Relaxed structures: SrSc2Si2

In SrSc2Si2, every Sc atom was replaced by Ti, Mn or Y. Each began in the structure of SrSc2Si2, and the atoms and the lattice relaxed within its symmetry.

SrY2Si2 (P4mm), held on the lattice of SrSc2Si2, relaxed in PBE (VASP):
{"group": "P4mm", "cell": {"a": 4.8, "c": 6.902}, "sites": [["Si", "1a", 0, 0, 0.2921], ["Si", "1b", 0.5, 0.5, 0.8678], ["Sr", "1b", 0.5, 0.5, 0.4544], ["Y", "2c", 0, 0.5, 0.0508]]}
